Relaxed structures from a DFT study of anatase TiO2 with 1 Ce for Ti in 8 formula units; stress-free

They can include metastable forms, forms that only their symmetry keeps from distorting, and reference structures, such as a clean host or a free molecule. Many lattices were held, and may come from another functional. Learned potentials proposed many of the starting structures, and made any amorphous part.

A crystal, started in the anatase structure (CeTi7O16), relaxed in PBEsol with the lattice free:
{"group": "Cm", "cell": {"a": 7.532, "b": 7.691, "c": 10.077, "beta": 90.06}, "sites": [["Ce", "2a", 0.0069, 0.5, 0.4999], ["O", "2a", 0.0052, 0, 0.7253], ["O", "2a", 0.0059, 0.5, 0.7313], ["O", "2a", 0.0059, 0, 0.2395], ["O", "2a", 0.0073, 0.5, 0.2847], ["O", "2a", 0.2204, 0, 0.4382], ["O", "2a", 0.2431, 0.5, 0.0404], ["O", "2a", 0.269, 0, 0.0401], ["O", "2a", 0.293, 0.5, 0.4382], ["O", "4b", 0.0064, 0.2393, 0.9648], ["O", "4b", 0.0078, 0.2384, 0.5738], ["O", "4b", 0.2562, 0.2497, 0.8073], ["O", "4b", 0.2565, 0.2499, 0.1989], ["Ti", "2a", 0.0065, 0, 0.5297], ["Ti", "2a", 0.2446, 0, 0.2337], ["Ti", "2a", 0.2628, 0.5, 0.2327], ["Ti", "4b", 0.0062, 0.2514, 0.77], ["Ti", "4b", 0.2569, 0.2495, 0.0067]]}

A crystal, started in the anatase structure (CeTi7O16), relaxed in r2SCAN+rVV10 with the lattice free:
{"group": "Cmm2", "cell": {"a": 7.537, "b": 7.695, "c": 10.085}, "sites": [["Ce", "2b", 0, 0.5, 0.4995], ["O", "2a", 0, 0, 0.2376], ["O", "2a", 0, 0, 0.726], ["O", "2b", 0, 0.5, 0.2842], ["O", "2b", 0, 0.5, 0.7326], ["O", "4c", 0.25, 0.25, 0.1988], ["O", "4c", 0.25, 0.25, 0.8073], ["O", "4d", 0.2127, 0, 0.4378], ["O", "4d", 0.2356, 0.5, 0.0401], ["O", "4e", 0, 0.2379, 0.9651], ["O", "4e", 0, 0.2385, 0.5741], ["Ti", "2a", 0, 0, 0.5302], ["Ti", "4c", 0.25, 0.25, 0.0066], ["Ti", "4d", 0.2405, 0, 0.233], ["Ti", "4e", 0, 0.2514, 0.7705]]}

A crystal, started in the anatase structure (CeTi7O16), relaxed in LDA with the lattice free:
{"group": "Cmm2", "cell": {"a": 7.48, "b": 7.628, "c": 9.988}, "sites": [["Ce", "2b", 0, 0.5, 0.5], ["O", "2a", 0, 0, 0.2402], ["O", "2a", 0, 0, 0.7255], ["O", "2b", 0, 0.5, 0.2835], ["O", "2b", 0, 0.5, 0.7318], ["O", "4c", 0.25, 0.25, 0.1993], ["O", "4c", 0.25, 0.25, 0.8071], ["O", "4d", 0.2143, 0, 0.4378], ["O", "4d", 0.2368, 0.5, 0.0397], ["O", "4e", 0, 0.238, 0.5738], ["O", "4e", 0, 0.2387, 0.9653], ["Ti", "2a", 0, 0, 0.5288], ["Ti", "4c", 0.25, 0.25, 0.0066], ["Ti", "4d", 0.2414, 0, 0.2334], ["Ti", "4e", 0, 0.251, 0.7704]]}
